Relaxed structures: Pm-3m YAg(111) on P63/mmc InSe(0001)

4 cells of YAg(111) on 7 of InSe(0001), with [1-10] along [5-4-10]; the film is strained by +4.3% and +4.3% in the plane and −2.9% along its normal. The learned potential PET-MAD placed the film on the substrate, for up to three pairs of terminations. DFT then relaxed up to 6 Å on each side of the interface, with the rest of the substrate held and the rest of the film rigid, and the same atoms of each slab alone.

The interface (24 Ag, 42 In, 42 Se and 24 Y atoms), relaxed in r2SCAN+rVV10:
132
Lattice="-2.0128 10.4589 0 -8.0513 -6.9726 0 0 0 50.4" pbc="T T F"
Se -8.045 -4.643 7.599
Se -6.032 -1.156 7.599
Se -2.006 -1.156 7.599
Se -8.045 2.33 7.599
Se -4.019 2.33 7.599
Se -6.032 5.816 7.599
Se -2.006 5.816 7.599
In -8.045 -2.317 8.869
In -4.02 -2.317 8.869
In -6.033 1.17 8.869
In -2.007 1.17 8.869
In -8.045 4.656 8.869
In -4.02 4.656 8.869
In -2.007 8.142 8.869
In -8.051 -2.324 11.667
In -4.026 -2.324 11.667
In -6.038 1.162 11.667
In -2.013 1.162 11.667
In -8.051 4.648 11.667
In -4.026 4.648 11.667
In -2.013 8.135 11.667
Se -8.051 -4.648 12.934
Se -6.038 -1.162 12.934
Se -2.013 -1.162 12.934
Se -8.051 2.324 12.934
Se -4.026 2.324 12.934
Se -6.038 5.811 12.934
Se -2.013 5.811 12.934
Se -8.051 -2.324 16.063
Se -4.026 -2.324 16.063
Se -6.038 1.162 16.063
Se -2.013 1.162 16.063
Se -8.051 4.648 16.063
Se -4.026 4.648 16.063
Se -2.013 8.135 16.063
In -8.051 -4.648 17.331
In -6.038 -1.162 17.331
In -2.013 -1.162 17.331
In -8.051 2.324 17.331
In -4.026 2.324 17.331
In -6.038 5.811 17.331
In -2.013 5.811 17.331
In -8.051 -4.648 20.122
In -6.038 -1.162 20.122
In -2.013 -1.162 20.122
In -8.051 2.324 20.122
In -4.026 2.324 20.122
In -6.038 5.811 20.122
In -2.013 5.811 20.122
Se -8.051 -2.324 21.39
Se -4.026 -2.324 21.39
Se -6.038 1.162 21.39
Se -2.013 1.162 21.39
Se -8.051 4.648 21.39
Se -4.026 4.648 21.39
Se -2.013 8.135 21.39
Se -8.051 -4.648 24.519
Se -6.038 -1.162 24.519
Se -2.013 -1.162 24.519
Se -8.051 2.324 24.519
Se -4.026 2.324 24.519
Se -6.038 5.811 24.519
Se -2.013 5.811 24.519
In -8.069 -2.329 25.724
In -4.032 -2.292 25.834
In -2.022 1.13 25.81
In -6.068 1.154 25.844
In -8.05 4.66 25.751
In -2.021 8.139 25.789
In -4.04 4.653 25.861
In -7.314 -2.76 28.342
In -0.892 1.621 28.418
In -5.689 2.437 28.445
In -4.315 -3.156 28.503
In -2.881 3.922 28.538
In -9.572 1.706 28.583
In -7.958 4.467 28.554
Se -9.135 -0.992 29.489
Se -4.52 -0.839 30.489
Se -2.975 8.543 31.222
Se -1.553 1.483 31.251
Se -7.128 1.565 31.322
Y -4.284 1.892 31.331
Se -4.058 4.695 31.255
Y -7.154 -1.332 31.379
Y -9.047 3.687 31.359
Se -6.163 -4.066 31.489
Y -5.364 7.172 31.481
Ag -0.61 2.921 33.211
Ag -1.56 7.585 33.198
Ag -4.736 -0.878 33.299
Ag -5.947 4.317 33.256
Y -1.765 -0.328 33.569
Y -2.915 4.884 33.858
Y -6.864 1.415 34.104
Y -5.864 -3.806 34.198
Ag -7.998 -1.485 34.552
Ag -3.889 1.916 34.748
Ag -8.95 3.7 34.721
Ag -4.9 7.31 34.768
Y -4.772 -0.87 36.089
Y -0.882 2.576 36.064
Y -5.814 4.315 36.106
Y -1.853 7.802 36.059
Ag -5.839 -3.808 37.012
Ag -1.813 -0.322 37.012
Ag -6.845 1.422 37.012
Ag -2.82 4.908 37.012
Y -7.852 -1.484 38.024
Y -3.826 2.003 38.024
Y -8.858 3.746 38.024
Y -4.833 7.232 38.024
Ag -4.839 -0.899 39.075
Ag -0.814 2.587 39.075
Ag -5.846 4.331 39.075
Ag -1.82 7.817 39.075
Y -5.842 -3.807 39.968
Y -1.817 -0.321 39.968
Y -6.849 1.422 39.968
Y -2.823 4.908 39.968
Ag -7.851 -1.477 41.112
Ag -3.825 2.009 41.112
Ag -8.857 3.753 41.112
Ag -4.832 7.239 41.112
Y -4.834 -0.9 42.026
Y -0.809 2.586 42.026
Y -5.841 4.329 42.026
Y -1.815 7.815 42.026
Ag -5.84 -3.804 42.768
Ag -1.814 -0.318 42.768
Ag -6.846 1.425 42.768
Ag -2.821 4.912 42.768

The strained slab of Pm-3m YAg(111) alone (24 Ag and 24 Y atoms), relaxed in r2SCAN+rVV10:
48
Lattice="-2.0128 10.4589 0 -8.0513 -6.9726 0 0 0 24" pbc="T T F"
Y -7.867 -1.5 6.649
Y -3.841 1.986 6.649
Y -8.873 3.729 6.649
Y -4.847 7.216 6.649
Ag -4.847 -0.914 7.528
Ag -0.822 2.572 7.528
Ag -5.854 4.315 7.528
Ag -1.828 7.801 7.528
Y -5.854 -3.828 8.55
Y -1.828 -0.342 8.55
Y -6.86 1.401 8.55
Y -2.835 4.888 8.55
Ag -7.864 -1.496 9.546
Ag -3.838 1.991 9.546
Ag -8.87 3.734 9.546
Ag -4.845 7.22 9.546
Y -4.843 -0.913 10.535
Y -0.818 2.573 10.535
Y -5.85 4.316 10.535
Y -1.824 7.803 10.535
Ag -5.846 -3.81 11.569
Ag -1.821 -0.324 11.569
Ag -6.853 1.419 11.569
Ag -2.827 4.905 11.569
Y -7.859 -1.486 12.581
Y -3.834 2 12.581
Y -8.866 3.743 12.581
Y -4.84 7.23 12.581
Ag -4.847 -0.901 13.632
Ag -0.821 2.585 13.632
Ag -5.853 4.328 13.632
Ag -1.828 7.814 13.632
Y -5.85 -3.81 14.525
Y -1.824 -0.324 14.525
Y -6.856 1.42 14.525
Y -2.83 4.906 14.525
Ag -7.858 -1.479 15.669
Ag -3.833 2.007 15.669
Ag -8.865 3.75 15.669
Ag -4.839 7.236 15.669
Y -4.842 -0.903 16.583
Y -0.816 2.583 16.583
Y -5.848 4.327 16.583
Y -1.823 7.813 16.583
Ag -5.847 -3.807 17.326
Ag -1.821 -0.32 17.326
Ag -6.854 1.423 17.326
Ag -2.828 4.909 17.326

The interface (24 Ag, 42 In, 42 Se and 24 Y atoms), relaxed in r2SCAN+rVV10:
132
Lattice="-2.0128 10.4589 0 -8.0513 -6.9726 0 0 0 48" pbc="T T F"
Se -8.045 -4.643 6.58
Se -6.032 -1.156 6.58
Se -2.006 -1.156 6.58
Se -8.045 2.33 6.58
Se -4.019 2.33 6.58
Se -6.032 5.816 6.58
Se -2.006 5.816 6.58
In -8.045 -2.317 7.85
In -4.02 -2.317 7.85
In -6.033 1.17 7.85
In -2.007 1.17 7.85
In -8.045 4.656 7.85
In -4.02 4.656 7.85
In -2.007 8.142 7.85
In -8.051 -2.324 10.648
In -4.026 -2.324 10.648
In -6.038 1.162 10.648
In -2.013 1.162 10.648
In -8.051 4.648 10.648
In -4.026 4.648 10.648
In -2.013 8.135 10.648
Se -8.051 -4.648 11.915
Se -6.038 -1.162 11.915
Se -2.013 -1.162 11.915
Se -8.051 2.324 11.915
Se -4.026 2.324 11.915
Se -6.038 5.811 11.915
Se -2.013 5.811 11.915
Se -8.051 -2.324 15.044
Se -4.026 -2.324 15.044
Se -6.038 1.162 15.044
Se -2.013 1.162 15.044
Se -8.051 4.648 15.044
Se -4.026 4.648 15.044
Se -2.013 8.135 15.044
In -8.051 -4.648 16.312
In -6.038 -1.162 16.312
In -2.013 -1.162 16.312
In -8.051 2.324 16.312
In -4.026 2.324 16.312
In -6.038 5.811 16.312
In -2.013 5.811 16.312
In -8.051 -4.648 19.103
In -6.038 -1.162 19.103
In -2.013 -1.162 19.103
In -8.051 2.324 19.103
In -4.026 2.324 19.103
In -6.038 5.811 19.103
In -2.013 5.811 19.103
Se -8.051 -2.324 20.371
Se -4.026 -2.324 20.371
Se -6.038 1.162 20.371
Se -2.013 1.162 20.371
Se -8.051 4.648 20.371
Se -4.026 4.648 20.371
Se -2.013 8.135 20.371
Se -8.051 -4.648 23.5
Se -6.038 -1.162 23.5
Se -2.013 -1.162 23.5
Se -8.051 2.324 23.5
Se -4.026 2.324 23.5
Se -6.038 5.811 23.5
Se -2.013 5.811 23.5
In -2.018 1.162 24.69
In -8.043 4.609 24.724
In -4.005 4.656 24.682
In -4.025 -2.313 24.766
In -2.026 8.143 24.792
In -8.009 -2.353 24.899
In -6.038 1.138 24.856
In -2.273 2.095 27.25
In -6.405 -5.234 27.398
In -4.338 -1.505 27.427
In -6.592 0.196 27.544
In -3.897 4.986 27.549
In -9.347 1.02 27.567
In -8.151 -2.855 27.838
Se -2.025 -0.413 28.319
Se -4.824 2.479 28.373
Se -6.091 6.387 28.496
Se -8.669 3.097 29.207
Se -2.622 6.507 29.487
Y -0.485 1.56 29.798
Ag -6.384 4.008 30.127
Ag -6.163 -3.536 30.31
Ag -2.469 -0.885 30.845
Se -6.853 0.368 30.85
Se -2.441 3.333 30.939
Y -8.505 -1.772 30.956
Y -4.373 1.432 31.041
Y -5.065 6.561 31.163
Ag -9.782 2.814 31.941
Ag -5.034 -1.71 32.321
Ag -1.466 1.521 32.699
Ag -5.981 3.781 32.737
Ag -2.361 7.08 32.69
Y -6.286 -4.564 33.259
Y -7.302 0.824 33.508
Y -3.166 4.129 33.554
Y -2.303 -1.115 33.669
Ag -4.283 1.327 34.31
Ag -8.219 -2.094 34.38
Ag -5.313 6.385 34.366
Ag -9.228 3.114 34.612
Y -5.257 -1.632 35.552
Y -1.231 1.854 35.552
Y -6.263 3.597 35.552
Y -2.237 7.083 35.552
Ag -6.263 -4.538 36.564
Ag -2.237 -1.051 36.564
Ag -7.27 0.692 36.564
Ag -3.244 4.178 36.564
Y -8.283 -2.215 37.605
Y -4.257 1.272 37.605
Y -9.289 3.015 37.605
Y -5.263 6.501 37.605
Ag -5.268 -1.635 38.589
Ag -1.242 1.852 38.589
Ag -6.275 3.595 38.589
Ag -2.249 7.081 38.589
Y -6.266 -4.537 39.598
Y -2.24 -1.051 39.598
Y -7.272 0.692 39.598
Y -3.247 4.179 39.598
Ag -8.285 -2.213 40.593
Ag -4.26 1.273 40.593
Ag -9.292 3.016 40.593
Ag -5.266 6.502 40.593
Y -5.265 -1.629 41.463
Y -1.239 1.858 41.463
Y -6.271 3.601 41.463
Y -2.246 7.087 41.463

The strained slab of Pm-3m YAg(111) alone (24 Ag and 24 Y atoms), relaxed in r2SCAN+rVV10:
48
Lattice="-2.0128 10.4589 0 -8.0513 -6.9726 0 0 0 24" pbc="T T F"
Ag -6.263 -4.531 6.701
Ag -2.249 -1.015 6.7
Ag -7.29 0.686 6.7
Ag -3.266 4.2 6.699
Y -8.295 -2.223 7.383
Y -4.276 1.285 7.383
Y -9.295 3.018 7.383
Y -5.268 6.523 7.383
Ag -5.282 -1.623 8.303
Ag -1.254 1.843 8.305
Ag -6.281 3.619 8.305
Ag -2.244 7.081 8.307
Y -6.281 -4.527 9.473
Y -2.255 -1.043 9.472
Y -7.286 0.702 9.473
Y -3.261 4.187 9.472
Ag -8.297 -2.197 10.379
Ag -4.265 1.279 10.379
Ag -9.303 3.024 10.378
Ag -5.276 6.504 10.379
Y -5.272 -1.618 11.412
Y -1.246 1.869 11.412
Y -6.278 3.612 11.412
Y -2.252 7.098 11.412
Ag -6.278 -4.523 12.424
Ag -2.252 -1.037 12.424
Ag -7.284 0.706 12.424
Ag -3.259 4.193 12.424
Y -8.297 -2.2 13.465
Y -4.272 1.286 13.465
Y -9.304 3.029 13.465
Y -5.278 6.516 13.465
Ag -5.283 -1.62 14.45
Ag -1.257 1.866 14.45
Ag -6.289 3.609 14.45
Ag -2.264 7.096 14.45
Y -6.281 -4.522 15.459
Y -2.255 -1.036 15.459
Y -7.287 0.707 15.459
Y -3.261 4.193 15.459
Ag -8.3 -2.199 16.454
Ag -4.274 1.288 16.454
Ag -9.306 3.031 16.454
Ag -5.281 6.517 16.454
Y -5.279 -1.614 17.324
Y -1.254 1.872 17.324
Y -6.286 3.615 17.324
Y -2.26 7.102 17.324
